Relaxed structures: amorphous SiO2/HfO2 with an oxide layer of 75% Ba and 25% P

Each slab has the added oxide between SiO2 below and HfO2 above. Learned potentials melted, quenched and relaxed it. DFT then relaxed only its middle, for up to 12 steps.

A slab (Ba6Hf24O107P2Si24), relaxed in r2SCAN:
163
Lattice="10.5 0 0 0 10.5 0 0 0 30" pbc="T T F"
O 0.076 7.246 5.204
O 2.615 6.814 5.38
O 7.717 6.801 5.733
O 3.907 4.44 5.784
O 1.752 9.341 5.846
O 5.443 2.107 5.87
O 6.523 4.466 5.921
O 3.986 0.092 6.03
O 5.176 6.732 6.022
Si 1.427 7.761 5.955
Si 9.23 7.217 6.133
Si 3.738 6.014 6.212
O 6.92 10.473 6.216
Si 5.208 3.607 6.347
O 9.103 8.836 6.319
Si 5.449 0.635 6.55
Si 6.545 5.991 6.489
Si 2.524 10.424 6.777
O 1.488 1.186 7.003
Si 8.323 10.082 6.986
O 9.348 0.839 7.188
O 10.342 3.313 7.217
O 9.539 5.99 7.177
O 1.266 7.563 7.572
Si 0.108 1.765 7.698
O 3.376 6.123 7.797
O 5.057 3.62 7.964
Si 10.142 4.735 7.998
O 6.45 5.825 8.14
O 5.37 0.556 8.169
O 2.964 9.984 8.296
O 7.96 9.428 8.413
O 1.083 5.178 8.608
Si 2.001 6.512 8.568
Si 5.653 4.68 9.027
Si 4.172 0.146 9.175
O 9.185 4.3 9.239
O 0.325 1.758 9.283
O 3.782 1.591 9.854
Si 8.33 9.951 9.896
O 8.342 1.107 10.037
O 2.244 7.188 9.978
O 4.441 4.283 10.153
O 6.819 4.724 10.2
O 9.945 9.892 10.242
O 4.483 9.575 10.343
Si 9.983 1.061 10.479
Si 8.366 4.534 10.595
Si 4.355 2.776 10.825
O 7.413 9.19 10.972
O 5.854 2.298 11.269
O 9.071 5.84 11.315
Si 1.872 7.279 11.534
O 8.278 3.337 11.716
O 10.418 1.505 11.911
O 0.38 7.913 11.948
Si 4.11 9.378 11.917
O 1.318 5.787 12.025
Si 7.138 2.263 12.249
O 3.457 2.775 12.188
O 3.105 8.099 12.159
Si 10.242 6.405 12.336
O 3.218 0.115 12.436
O 7.492 0.707 12.591
Si 7.119 9.588 12.551
O 5.5 9.287 12.736
Si 3.271 1.528 13.268
O 7.974 8.709 13.554
Ba 0.111 10.264 13.621
O 6.765 2.873 13.747
O 9.789 6.086 13.8
Ba 7.143 6.083 13.879
O 4.542 6.531 13.956
O 1.938 1.677 14.088
O 4.606 1.435 14.203
Ba 1.164 4.097 14.174
Si 6.017 1.9 14.877
P 3.795 6.175 15.197
O 3.785 4.606 15.337
O 6.877 0.667 15.393
O 2.292 6.579 15.359
O 5.721 2.751 16.243
O 0.051 0.285 16.301
O 10.441 3.986 16.424
O 7.23 5.323 16.369
O 4.394 6.904 16.451
O 3.03 1.624 16.817
Ba 5.172 9.804 16.865
Hf 3.958 3.334 16.99
O 2.409 9.105 17.142
Ba 8.444 2.002 17.172
Ba 9.278 8.49 17.322
Hf 1.532 0.408 17.495
Hf 2.521 7.143 17.502
O 2.619 4.878 17.721
P 6.858 5.337 17.819
Hf 0.681 4.559 18.013
O 0.641 6.628 18.003
O 5.372 4.917 18.105
O 7.45 10.067 18.218
O 7.104 6.762 18.403
O 7.724 4.365 18.674
O 0.876 2.623 18.763
O 0.455 10.006 18.936
O 3.881 2.958 18.979
O 3.636 7.078 19.268
O 3.99 10.316 19.403
O 7.57 1.871 19.633
Hf 4.242 4.852 19.933
O 8.904 8.463 20.094
Hf 7.48 10.398 20.134
Hf 4.167 1.627 20.427
Hf 7.413 7.109 20.438
Hf 3.991 8.623 20.517
O 6.112 8.722 20.509
Hf 0.989 2.928 20.739
O 9.594 3.334 20.738
Hf 7.635 3.537 20.656
O 2.307 4.511 20.703
Hf 0.174 9.3 20.695
O 5.456 3.441 20.771
O 5.7 5.975 20.921
O 2.207 1.264 20.993
O 8.732 5.746 20.982
O 2.096 8.82 20.978
O 9.337 0.325 21.05
O 5.78 0.682 21.077
O 7.462 2.049 22.611
O 0.465 2.054 22.614
O 3.956 2.054 22.613
O 0.468 7.301 22.595
O 3.951 7.302 22.596
O 7.462 7.296 22.593
O 0.463 4.772 22.807
O 3.963 4.773 22.807
O 7.463 4.767 22.797
O 0.466 10.026 22.797
O 3.962 10.026 22.797
O 7.463 10.022 22.79
Hf 2.213 0.645 23.094
Hf 5.714 0.639 23.089
Hf 9.215 0.639 23.09
Hf 2.213 5.889 23.085
Hf 5.714 5.884 23.081
Hf 9.213 5.883 23.081
Hf 0.463 3.302 24.201
Hf 3.963 3.303 24.2
Hf 7.463 3.3 24.197
Hf 0.465 8.549 24.181
Hf 7.464 8.548 24.176
Hf 3.961 8.551 24.182
O 5.711 7.255 24.547
O 9.214 7.252 24.549
O 2.212 2.007 24.576
O 5.713 2.004 24.567
O 9.213 2.002 24.569
O 5.716 4.449 24.619
O 9.21 4.447 24.618
O 2.213 4.452 24.62
O 2.212 7.257 24.56
O 2.213 9.699 24.613
O 5.715 9.695 24.608
O 9.212 9.692 24.606

A slab (Ba6Hf24O107P2Si24), relaxed in r2SCAN:
163
Lattice="10.5 0 0 0 10.5 0 0 0 30" pbc="T T F"
O 1.272 0.677 5.349
O 3.287 2.171 5.316
O 3.533 9.895 5.26
O 3.229 7.18 5.609
O 9.991 2.781 5.703
O 2.45 4.68 5.826
Si 2.821 0.724 5.863
O 5.011 3.895 6.003
O 9.232 0.253 6.052
Si 0.002 1.269 6.11
O 7.404 2.807 6.159
Si 3.462 3.5 6.223
Si 3.416 8.642 6.29
Si 2.376 6.126 6.521
Si 8.826 3.444 6.63
O 8.62 5.064 6.729
O 0.836 6.633 6.683
Si 6.089 3.212 7.007
O 1.993 8.897 7.086
O 4.726 8.61 7.223
O 7.237 9.408 7.177
O 6.768 6.92 7.423
Si 8.752 9.887 7.351
O 3.221 0.674 7.469
O 9.786 8.64 7.524
Si 0.744 7.982 7.613
O 0.48 1.343 7.669
O 5.498 1.942 7.829
O 3.233 3.182 7.822
Si 7.53 5.58 7.845
Si 6.188 8.374 7.841
O 3.021 6.167 8.036
O 6.457 4.384 8.058
O 9.069 2.975 8.172
Si 3.953 1.817 8.371
O 8.807 0.345 8.671
Si 9.789 1.639 8.73
O 8.27 6.047 9.2
O 1.135 7.511 9.173
Si 2.437 6.515 9.494
O 5.941 8.449 9.454
O 4.055 1.807 9.973
O 10.249 1.902 10.227
O 1.946 5.147 10.205
O 3.678 7.162 10.308
O 9.725 4.483 10.646
Si 8.335 5.296 10.597
Si 4.802 8.308 10.622
O 7.124 4.231 10.771
O 3.978 9.667 10.828
Si 10.001 3.045 11.332
O 1.384 10.248 11.306
Si 4.263 2.249 11.542
O 3.516 3.669 11.743
Si 2.081 4.409 11.655
O 8.296 6.335 11.833
Si 2.834 10.2 11.878
O 5.551 7.949 12.023
O 5.822 2.413 12.079
O 0.928 3.301 12.057
Si 7.149 3.36 12.143
O 8.648 2.619 12.177
Ba 10.162 8.477 12.188
O 3.518 1.103 12.408
O 1.982 5.668 12.653
O 7.687 9.121 12.695
O 2.869 9.088 13.142
P 6.466 8.434 13.232
O 7.217 4.435 13.367
Si 7.976 5.912 13.429
O 6.816 7.012 13.873
Si 2.294 5.786 14.237
O 9.272 6.071 14.271
O 5.72 9.153 14.313
O 1.763 7.353 14.523
P 2.146 8.903 14.549
O 3.83 5.579 14.622
O 0.828 9.603 14.64
O 1.512 4.682 15.137
O 3.135 9.175 15.651
O 5.373 4.039 16.217
Ba 5.145 7.357 16.259
Ba 5.102 1.271 16.4
Hf 3.339 4.428 16.388
Ba 0.044 2.57 16.536
Ba 10.374 6.445 16.541
O 2.695 2.604 16.758
O 7.635 2.851 16.874
O 7.452 5.699 16.87
Si 6.774 4.229 17
O 2.709 6.136 17.029
Ba 2.337 9.585 18.194
O 1.017 1.268 18.479
O 6.496 0.702 18.586
O 6.455 4.249 18.637
O 1.22 4.31 18.594
O 3.799 4.314 18.649
O 1.046 7.478 18.601
O 6.513 7.904 18.634
O 3.893 1.108 18.656
O 3.877 7.602 18.745
O 8.981 7.831 18.711
O 8.98 0.768 18.751
O 9.007 4.313 18.786
Hf 2.474 2.602 19.028
Hf 7.764 2.46 19.089
Hf 2.472 6.088 19.079
Hf 7.735 6.132 19.072
Hf 7.726 9.555 19.189
Hf 5.057 0.762 20.267
Hf 10.444 0.847 20.255
Hf 5.077 4.296 20.299
Hf 10.421 4.322 20.3
Hf 10.419 7.82 20.272
Hf 5.079 7.87 20.278
O 0.896 9.599 20.29
O 6.263 2.534 20.448
O 6.249 6.045 20.423
O 1.064 2.603 20.582
O 1.025 6.024 20.607
O 6.309 9.581 20.563
O 8.993 2.54 20.711
O 3.74 2.625 20.725
O 3.754 5.983 20.747
O 8.968 6.094 20.7
O 3.828 9.589 20.694
O 8.947 9.535 20.759
O 4.888 0.816 22.396
O 10.139 0.806 22.41
O 4.889 4.313 22.396
O 10.141 4.308 22.413
O 4.89 7.815 22.393
O 10.141 7.81 22.413
O 2.361 0.81 22.591
O 7.613 0.819 22.603
O 2.364 4.313 22.595
O 7.615 4.316 22.601
O 2.361 7.813 22.59
O 7.617 7.818 22.602
Hf 3.481 2.562 22.877
Hf 8.731 2.566 22.897
Hf 3.479 6.065 22.877
Hf 8.732 6.066 22.897
Hf 3.479 9.563 22.875
Hf 8.731 9.569 22.896
Hf 0.899 0.809 23.99
Hf 6.14 0.818 23.985
Hf 0.901 4.31 23.992
Hf 6.141 4.317 23.984
Hf 0.899 7.811 23.992
Hf 6.141 7.818 23.982
O 4.849 9.567 24.349
O 2.051 2.559 24.409
O 4.85 2.569 24.353
O 7.292 2.569 24.419
O 10.109 2.56 24.366
O 2.047 6.064 24.409
O 4.849 6.07 24.351
O 7.289 6.068 24.414
O 10.104 6.058 24.37
O 2.048 9.558 24.409
O 7.289 9.569 24.415
O 10.104 9.566 24.369

A slab (Ba6Hf24O107P2Si24), relaxed in r2SCAN:
163
Lattice="10.5 0 0 0 10.5 0 0 0 30" pbc="T T F"
O 6.418 1.572 5.416
O 6.151 4.342 5.442
O 4.098 6.416 5.417
O 1.29 6.825 5.461
O 8.534 3.008 5.589
O 9.166 7.465 5.561
O 7.341 9.453 5.723
O 0.769 2.7 5.988
Si 6.956 3.012 5.985
Si 5.498 5.743 6.049
O 6.619 6.899 5.993
O 4.811 10.078 5.981
O 10.021 4.987 6.051
Si 6.309 0.128 6.175
Si 10.364 6.546 6.191
Si 2.75 7.057 6.156
Si 7.791 7.989 6.276
O 2.642 0.963 6.446
Si 9.867 3.431 6.396
O 2.774 8.665 6.387
Si 3.431 10.082 6.81
Si 2.055 2.389 6.944
O 3.116 3.634 6.965
O 2.64 6.227 7.55
O 6.863 2.955 7.619
O 5.06 5.32 7.556
O 6.517 0.387 7.76
O 10.346 6.828 7.802
Si 3.524 4.917 7.909
O 8.091 8.083 7.883
O 9.66 3.035 7.971
O 3.594 10.123 8.416
O 1.585 2.335 8.502
Si 6.589 1.735 8.646
Si 9.029 7.041 8.723
O 8.13 5.674 8.896
Si 0.318 2.989 9.194
O 3.471 4.743 9.486
O 5.26 2.008 9.557
O 7.771 1.458 9.678
O 1.201 9.452 9.788
Si 2.818 9.774 9.87
O 1.032 4.17 10.085
O 9.494 7.71 10.076
Si 7.39 5.162 10.212
O 10.138 2.13 10.352
O 3.16 0.646 10.64
Si 8.593 2.29 10.739
O 8.143 3.865 10.742
Si 2.591 4.231 10.734
O 3.478 8.633 10.808
Si 0.081 8.748 10.829
Si 4.361 1.678 10.912
O 6.305 5.903 11.012
O 3.467 2.979 11.272
O 9.557 9.961 11.34
O 0.712 7.886 11.975
O 5.377 1.18 12.093
O 2.333 5.081 12.056
O 8.477 1.821 12.245
Si 3.656 8.621 12.461
Si 8.932 0.276 12.59
O 5.251 9.106 12.682
O 3.706 7.057 12.906
O 7.524 10.15 13.06
Si 5.899 0.023 13.191
Ba 10.362 4.576 13.348
O 2.778 9.483 13.443
Si 3.121 5.613 13.457
O 10.184 0.47 13.602
Ba 6.282 6.764 13.574
O 4.398 4.788 13.906
Ba 0.643 8.422 14.362
O 1.876 5.674 14.479
O 8.932 6.167 14.59
O 5.644 0.413 14.721
P 10.448 1.065 15.129
O 10.182 2.563 15.082
O 1.38 0.683 15.42
O 4.625 7.545 15.82
O 9.474 0.156 15.876
Ba 5.139 3.039 15.909
O 7.655 8.519 15.922
O 6.485 5.86 16.067
Ba 3.546 9.931 16.116
O 7.512 2.006 16.253
Hf 8.387 6.742 16.367
O 0.047 7.363 16.636
Hf 7.444 10.468 16.569
P 5.165 6.439 16.699
O 4.231 5.274 16.92
Ba 1.702 4.621 17.103
O 5.671 10.281 17.649
Hf 8.385 3.003 17.739
O 8.625 5.057 17.791
O 3.35 2.642 17.896
O 10.404 2.756 18.075
O 5.621 7.001 18.102
Si 10.408 7.739 18.182
O 8.337 0.232 18.283
O 6.347 3.098 18.419
O 8.762 7.666 18.398
O 0.36 9.162 18.812
O 0.399 6.389 18.971
O 3.246 9.583 19.01
O 3.152 6.044 19.299
Hf 5.209 9.849 19.51
Hf 3.327 2.592 19.784
O 8.457 2.722 19.75
Hf 5.019 6.195 19.844
Hf 8.757 6.019 19.87
Hf 8.77 9.613 19.893
Hf 0.092 2.582 19.994
O 1.775 3.886 20.024
O 6.931 9.146 20.026
O 6.942 5.201 20.137
O 1.819 1.286 20.163
Hf 1.772 9.695 20.241
Hf 6.59 3.135 20.291
O 4.96 1.216 20.431
Hf 1.652 5.986 20.531
O 4.659 4.16 20.595
O 9.873 0.699 20.665
O 9.968 4.607 20.666
O 9.417 7.777 20.725
O 4.743 7.938 20.654
O 1.655 7.89 20.945
O 3.133 2.654 22.275
O 8.383 2.654 22.278
O 3.133 6.156 22.276
O 8.383 6.154 22.278
O 3.134 9.653 22.275
O 8.383 9.652 22.277
O 0.41 2.651 22.478
O 5.662 2.653 22.473
O 0.411 6.15 22.476
O 5.662 6.152 22.472
O 0.411 9.651 22.475
O 5.661 9.653 22.472
Hf 4.55 0.904 22.76
Hf 9.8 0.899 22.762
Hf 4.55 4.403 22.759
Hf 9.799 4.4 22.764
Hf 4.549 7.903 22.758
Hf 9.799 7.9 22.763
Hf 1.886 2.65 23.863
Hf 7.135 2.651 23.863
Hf 1.887 6.15 23.863
Hf 7.136 6.152 23.863
Hf 1.887 9.649 23.862
Hf 7.135 9.652 23.862
O 3.183 0.902 24.232
O 8.432 0.901 24.235
O 3.182 4.402 24.231
O 8.431 4.403 24.236
O 3.183 7.903 24.234
O 8.432 7.903 24.237
O 0.741 0.899 24.288
O 5.99 0.903 24.285
O 0.741 4.401 24.291
O 5.99 4.404 24.286
O 0.743 7.9 24.288
O 5.991 7.903 24.284

A slab (Ba6Hf24O107P2Si24), relaxed in r2SCAN:
163
Lattice="10.5 0 0 0 10.5 0 0 0 30" pbc="T T F"
O 2.559 4.74 5.438
O 5.259 4.156 5.508
O 4.433 6.752 5.452
O 10.474 4.151 5.775
Si 4.066 5.213 5.886
O 2.59 8.597 5.885
O 5.133 9.379 5.948
O 5.955 1.586 5.993
O 7.864 3.404 6.186
O 10.284 9.016 6.163
Si 4.122 8.143 6.291
Si 6.244 3.152 6.372
Si 1.242 4.993 6.39
O 0.971 6.608 6.421
O 7.634 10.082 6.449
Si 6.064 0.06 6.606
Si 1.165 8.214 6.593
Si 9.262 3.897 6.85
Si 8.955 9.348 7.089
O 3.843 5.244 7.485
O 9.126 5.378 7.492
O 8.441 7.936 7.662
O 5.896 3.523 7.918
O 1.379 4.453 7.942
O 4.256 7.725 7.889
O 5.434 0.229 8.106
O 9.848 2.943 8.065
O 1.408 8.662 8.126
O 6.817 6.023 8.266
Si 8.358 6.497 8.342
O 9.446 10.3 8.303
Si 3.867 6.323 8.679
Si 0.545 3.571 9.039
Si 6.134 4.733 8.98
Si 6.151 0.593 9.513
O 7.7 1.129 9.543
O 2.511 6.613 9.469
Si 1.567 7.952 9.609
O 4.853 5.48 9.724
Si 9.137 0.333 9.779
O 1.696 2.756 9.766
O 8.755 6.665 9.858
O 7.177 4.1 10.088
O 5.247 1.699 10.249
O 10.009 4.208 10.189
O 0.065 0.917 10.305
O 6.043 9.651 10.274
O 0.32 7.526 10.479
O 2.379 8.946 10.627
Si 1.405 1.634 10.913
O 8.733 9.778 10.914
Si 8.528 4.218 11.016
O 2.884 0.993 11.119
Si 9.578 6.725 11.328
Si 4.342 1.535 11.595
Si 5.659 9.362 11.8
O 8.368 5.594 11.874
O 4.513 8.235 11.961
Si 2.909 8.501 12.078
O 8.78 3.116 12.186
O 1.038 2.24 12.326
O 0.175 5.773 12.292
O 5.107 0.272 12.405
Si 8.502 9.298 12.432
O 4.539 2.804 12.514
O 9.269 7.879 12.497
O 2.444 7.047 12.593
O 6.915 8.823 12.625
Ba 4.438 5.235 12.913
Hf 0.085 3.646 13.244
O 2.553 9.658 13.183
Si 1.269 6.239 13.439
O 8.738 10.331 13.6
O 1.831 4.716 13.682
Ba 6.877 1.919 13.845
O 0.794 7.025 14.697
P 2.918 9.817 14.71
O 9.463 4.574 14.829
O 0.103 2.405 14.895
O 3.791 0.534 15.028
Ba 8.399 6.852 15.007
O 3.897 8.634 15.05
O 6.015 5.407 15.188
O 1.675 9.799 15.539
O 5.341 3.066 15.791
Si 9.664 3.354 15.863
Ba 9.689 10.429 15.972
O 3.708 4.97 16.128
O 6.426 0.676 16.198
O 8.257 2.634 16.201
P 5.182 4.592 16.182
Hf 5.158 9.733 16.389
Ba 2.619 2.48 16.848
O 9.69 8.081 16.802
O 6.389 8.241 16.826
Ba 2.336 7.313 16.855
O 10.415 3.499 17.283
Hf 6.542 2.357 17.469
O 5.729 4.495 17.653
O 3.988 9.837 17.936
O 8.072 0.889 18.319
O 0.669 1.1 18.282
O 0.74 5.979 18.316
O 4.899 1.787 18.417
O 8.099 6.182 18.358
O 4.578 6.795 18.567
Hf 9.857 7.459 18.592
Hf 9.557 2.305 18.728
Hf 6.477 7.502 18.668
O 7.717 3.331 18.945
O 2.826 4.055 19.221
O 0.85 8.744 19.163
O 8.327 8.523 19.425
O 5.982 9.235 19.643
Hf 4.593 0.271 19.674
Hf 4.312 5.313 19.786
Hf 1.159 4.987 19.921
Hf 0.998 10.488 19.901
Hf 8.198 4.98 19.969
Hf 7.774 10.315 20
O 10.025 3.702 20.057
O 2.768 0.788 20.386
O 9.68 0.859 20.418
O 6.338 5.971 20.352
O 6.281 1.095 20.524
O 9.787 6.238 20.473
O 2.724 6.264 20.505
O 1.011 5.031 22.095
O 4.512 5.031 22.095
O 8.014 5.031 22.094
O 1.013 10.28 22.097
O 4.511 10.281 22.097
O 8.014 10.28 22.097
O 1.012 2.306 22.289
O 4.512 2.306 22.291
O 8.01 2.307 22.289
O 1.012 7.558 22.287
O 4.512 7.557 22.29
O 8.012 7.557 22.289
Hf 2.762 1.191 22.58
Hf 6.261 1.192 22.58
Hf 9.761 1.191 22.578
Hf 2.761 6.442 22.577
Hf 6.261 6.442 22.578
Hf 9.761 6.441 22.577
Hf 1.012 3.777 23.678
Hf 4.512 3.778 23.678
Hf 8.012 3.778 23.678
Hf 1.012 9.027 23.679
Hf 4.513 9.028 23.68
Hf 8.013 9.027 23.68
O 2.762 2.63 24.104
O 6.261 2.63 24.107
O 9.761 2.63 24.101
O 2.761 5.072 24.052
O 6.264 5.071 24.051
O 9.761 5.072 24.052
O 2.761 7.88 24.104
O 6.263 7.879 24.105
O 9.762 7.879 24.103
O 2.762 10.321 24.055
O 6.262 10.32 24.054
O 9.763 10.322 24.054

A slab (Ba6Hf24O107P2Si24), relaxed in r2SCAN:
163
Lattice="10.5 0 0 0 10.5 0 0 0 30" pbc="T T F"
O 8.712 0.802 5.305
O 0.924 1.578 5.42
O 3.571 0.845 5.472
O 9.361 3.34 5.547
O 3.072 6.178 5.461
O 2.744 3.464 5.561
O 8.337 8.736 5.746
O 6.132 10.405 5.703
Si 9.87 1.815 5.885
O 0.664 5.128 5.868
O 4.128 8.732 5.931
Si 2.43 1.911 5.989
O 8.807 6.131 5.956
Si 7.721 10.218 6.048
Si 2.249 4.91 6.109
Si 4.583 10.281 6.23
Si 9.651 4.77 6.291
Si 3.612 7.319 6.517
Si 8.448 7.494 6.787
O 4.711 6.505 7.395
O 9.931 1.533 7.488
O 7.008 7.413 7.481
O 2.352 7.602 7.527
O 2.51 1.845 7.616
O 2.392 4.998 7.734
O 7.852 10.403 7.661
O 4.439 0.126 7.833
O 9.295 4.494 7.863
O 9.434 7.773 8.065
O 7.606 2.42 8.157
O 6.715 4.896 8.245
Si 8.604 1.15 8.342
Si 6.062 6.389 8.256
Si 3.667 1.329 8.635
Si 7.96 3.932 8.616
Si 2.115 6.365 8.566
O 4.771 2.489 9.011
O 0.659 6.445 9.308
Si 10.016 7.566 9.506
O 9.18 0.831 9.839
O 5.852 6.71 9.797
O 3.073 6.56 9.857
O 0.048 9.037 9.899
O 2.937 0.873 10.039
O 3.008 3.815 10.162
O 8.283 3.924 10.192
Si 4.55 3.346 10.384
O 0.387 3.711 10.578
O 8.842 7.226 10.569
Si 9.831 10.183 10.795
O 5.48 4.489 10.932
Si 1.83 3.904 11.239
Si 9.436 3.756 11.32
Si 5.844 6.291 11.388
Si 2.889 6.656 11.461
Si 3.074 1.348 11.605
O 4.52 2.153 11.602
O 8.572 9.617 11.66
O 6.526 7.852 11.777
Si 8.099 8.077 11.769
O 0.56 10.441 11.839
O 2.141 8.066 11.855
O 2.011 5.347 11.999
O 2.043 2.526 12.146
O 4.367 6.556 12.099
O 9.562 5.132 12.215
O 9.111 2.605 12.357
O 6.96 5.538 12.448
Si 1.69 9.473 12.54
O 2.963 0.039 12.575
Ba 6.681 2.981 13.198
Si 8.422 5.8 13.163
O 8.674 7.425 13.18
O 1.082 9.004 13.982
Ba 0.234 3.331 14.473
O 8.461 5.157 14.601
O 5.066 2.728 15.15
O 2.824 3.984 15.074
P 1.442 9.32 15.52
O 2.913 8.897 15.635
O 1.179 0.286 15.7
O 8.841 2.418 15.735
P 3.878 3.303 15.947
Ba 4.827 0.056 16.155
Ba 8.469 7.112 16.309
Ba 2.639 6.346 16.358
O 0.595 8.372 16.413
O 3.281 2.154 16.766
O 4.397 4.473 16.884
O 0.386 4.964 16.896
Hf 7.901 3.084 17.199
O 6.337 8.439 17.187
O 7.022 4.872 17.267
O 6.593 1.631 17.519
Ba 0.942 1.51 17.925
O 9.384 3.273 18.64
Hf 5.526 4.885 18.618
O 2.211 9.67 18.581
O 4.356 6.707 18.697
Hf 0.197 5.067 18.771
O 9.575 6.88 18.797
O 9.892 9.991 18.837
O 4.427 3.114 19.043
O 1.661 6.57 19.046
Hf 5.796 8.26 18.996
O 4.898 10.22 18.985
Hf 0.72 8.471 19.128
Hf 5.759 1.599 19.333
O 6.822 3.529 19.615
O 1.593 3.952 19.636
O 6.722 6.366 19.59
O 7.429 8.745 20.107
O 7.433 1.198 20.322
O 2.137 1.31 20.263
Hf 3.201 10.137 20.322
Hf 3.214 6.779 20.427
Hf 8.423 6.886 20.443
Hf 8.557 3.031 20.495
Hf 3.09 3.051 20.507
Hf 8.811 10.221 20.451
O 9.421 4.976 20.79
O 1.968 8.48 20.757
O 4.178 4.994 20.879
O 4.518 8.332 20.857
O 4.546 1.395 21.01
O 9.817 1.489 20.98
O 9.838 8.411 20.955
O 3.29 3.178 22.585
O 8.545 3.196 22.585
O 3.296 6.667 22.591
O 8.548 6.695 22.583
O 3.29 10.19 22.594
O 8.542 10.184 22.593
O 0.567 3.189 22.787
O 5.819 3.186 22.773
O 0.575 6.689 22.784
O 5.821 6.683 22.774
O 0.569 10.186 22.799
O 5.814 10.188 22.788
Hf 4.699 1.438 23.075
Hf 9.956 1.439 23.077
Hf 4.699 4.933 23.069
Hf 9.955 4.941 23.07
Hf 4.707 8.432 23.072
Hf 9.955 8.436 23.082
Hf 2.039 3.185 24.174
Hf 7.284 3.191 24.165
Hf 2.039 6.681 24.176
Hf 7.289 6.686 24.165
Hf 2.04 10.184 24.183
Hf 7.287 10.188 24.173
O 8.575 1.445 24.539
O 3.329 4.924 24.545
O 8.576 4.945 24.536
O 3.331 8.428 24.539
O 8.579 8.437 24.549
O 0.888 1.439 24.607
O 3.329 1.438 24.551
O 6.136 1.444 24.598
O 0.886 4.939 24.603
O 6.134 4.937 24.594
O 0.89 8.431 24.613
O 6.14 8.434 24.597

A slab (Ba6Hf24O107P2Si24), relaxed in r2SCAN:
163
Lattice="10.5 0 0 0 10.5 0 0 0 30" pbc="T T F"
O 4.519 5.859 5.279
O 6.736 7.377 5.418
O 4.384 8.617 5.38
O 4.951 3.143 5.613
O 5.227 0.574 5.815
O 8.844 5.83 5.756
Si 5.155 7.275 5.802
O 8.979 3.137 5.955
O 2.621 10.382 6.068
O 0.638 4.596 6.212
Si 4.517 4.554 6.27
Si 4.161 9.939 6.287
Si 8.043 7.101 6.353
O 9.036 8.365 6.415
O 8.569 0.456 6.461
O 1.422 2.11 6.523
Si 9.541 4.578 6.472
Si 5.426 1.963 6.63
Si 8.461 1.982 6.977
O 3.075 4.313 6.963
Si 1.598 0.597 7.103
Si 1.624 3.633 7.077
O 6.899 2.22 7.196
Si 9.264 9.726 7.251
O 0.322 10.137 7.296
O 5.689 4.797 7.377
O 5.017 7.252 7.428
O 7.51 6.721 7.85
O 4.37 9.854 7.927
O 4.508 1.939 7.984
O 9.303 4.631 8.105
Si 6.006 6.187 8.149
O 9.339 2.092 8.358
O 2.257 0.732 8.582
O 1.1 3.578 8.63
O 8.564 9.489 8.719
Si 3.866 0.668 8.768
Si 10.008 3.449 8.99
O 5.628 6.23 9.686
Si 8.665 8.638 10.155
O 4.261 1.081 10.296
Ba 7.104 2.132 10.276
O 9.884 7.541 10.353
O 9.553 3.398 10.499
O 7.171 8.075 10.465
Si 5.744 7.383 10.846
O 1.2 5.404 10.927
O 4.495 8.443 10.875
O 2.224 2.675 10.98
O 3.832 4.798 11.15
O 1.881 7.937 11.193
O 8.889 9.902 11.176
Si 0.618 6.926 11.32
Si 2.32 4.292 11.423
Si 3.172 1.431 11.547
O 6.381 3.92 11.652
O 2.683 10.385 11.729
Si 3.136 8.803 11.777
O 6.782 0.378 12.124
Si 5.196 4.847 12.11
O 5.69 6.449 12.185
P 8.005 10.068 12.501
O 0.043 6.765 12.838
O 3.79 2.064 12.924
O 2.128 4.161 13.049
O 7.779 8.74 13.116
Ba 9.967 3.436 13.177
O 3.524 8.378 13.261
O 8.877 0.547 13.368
O 0.31 9.243 13.515
O 4.671 4.446 13.61
O 0.772 1.405 13.945
Si 3.382 3.444 13.891
Si 10.329 0.162 14.197
Si 0.21 7.754 14.183
Ba 5.982 1.11 14.73
O 1.671 7.403 14.84
Si 3.12 8.196 14.849
Ba 6.743 7.087 14.86
O 8.716 3.208 15.305
O 9.577 7.574 15.295
O 3.09 3.21 15.396
O 4.192 7.299 15.635
O 3.158 9.612 15.594
O 6.255 9.344 15.729
O 9.967 10.376 15.718
P 8.02 3.48 16.628
O 7.574 4.985 16.627
Ba 1.861 1.134 16.694
O 6.758 2.569 16.687
O 4.554 0.886 16.867
Hf 9.603 8.834 17.093
Hf 4.794 9.289 17.055
Ba 2.864 5.826 17.41
O 0.865 9.045 17.734
O 8.874 3.19 17.871
O 5.8 7.545 18.007
O 8.681 10.143 18.199
Hf 5.511 1.892 18.317
O 8.688 7.406 18.319
Hf 7.053 6.003 18.407
O 3.455 8.494 18.45
O 5.701 4.255 18.471
O 5.778 10.261 18.722
O 1.613 4.101 19.157
O 3.943 2.343 19.321
O 1.682 0.598 19.435
O 1.039 6.957 19.422
O 7.288 1.707 19.529
O 8.542 5.224 19.55
Hf 1.693 9.053 19.622
Hf 7.499 10.249 19.679
Hf 8.585 3.287 20.001
O 3.695 6.12 19.979
Hf 4.908 7.847 20.025
O 6.165 6.186 20.21
Hf 1.879 2.38 20.268
Hf 9.563 6.973 20.283
Hf 5.066 4.467 20.356
Hf 1.782 5.489 20.639
O 10.398 2.862 20.721
O 10.353 8.825 20.735
O 6.743 8.748 20.761
O 6.825 3.686 20.944
O 3.317 8.808 20.878
O 3.195 3.856 21.041
O 10.412 5.575 21.265
O 1.629 2.127 22.517
O 5.121 2.125 22.518
O 8.616 2.125 22.519
O 1.625 7.383 22.492
O 5.119 7.378 22.496
O 8.617 7.38 22.493
O 1.626 4.654 22.702
O 5.121 4.651 22.712
O 8.622 4.651 22.707
O 1.628 9.91 22.69
O 5.13 9.908 22.693
O 8.626 9.909 22.691
Hf 3.373 3.536 23.004
Hf 6.871 3.537 23.005
Hf 10.374 3.539 22.999
Hf 3.377 8.791 22.972
Hf 6.876 8.79 22.974
Hf 10.376 8.793 22.97
Hf 1.629 0.869 24.094
Hf 5.128 0.869 24.097
Hf 8.626 0.869 24.096
Hf 1.625 6.132 24.081
Hf 5.121 6.132 24.088
Hf 8.623 6.131 24.083
O 3.371 7.423 24.449
O 10.373 7.423 24.442
O 3.375 2.163 24.478
O 6.87 2.166 24.48
O 10.375 2.165 24.469
O 3.37 4.981 24.524
O 6.873 4.984 24.523
O 10.375 4.984 24.517
O 6.87 7.424 24.451
O 3.379 10.219 24.508
O 6.88 10.22 24.514
O 10.378 10.221 24.508
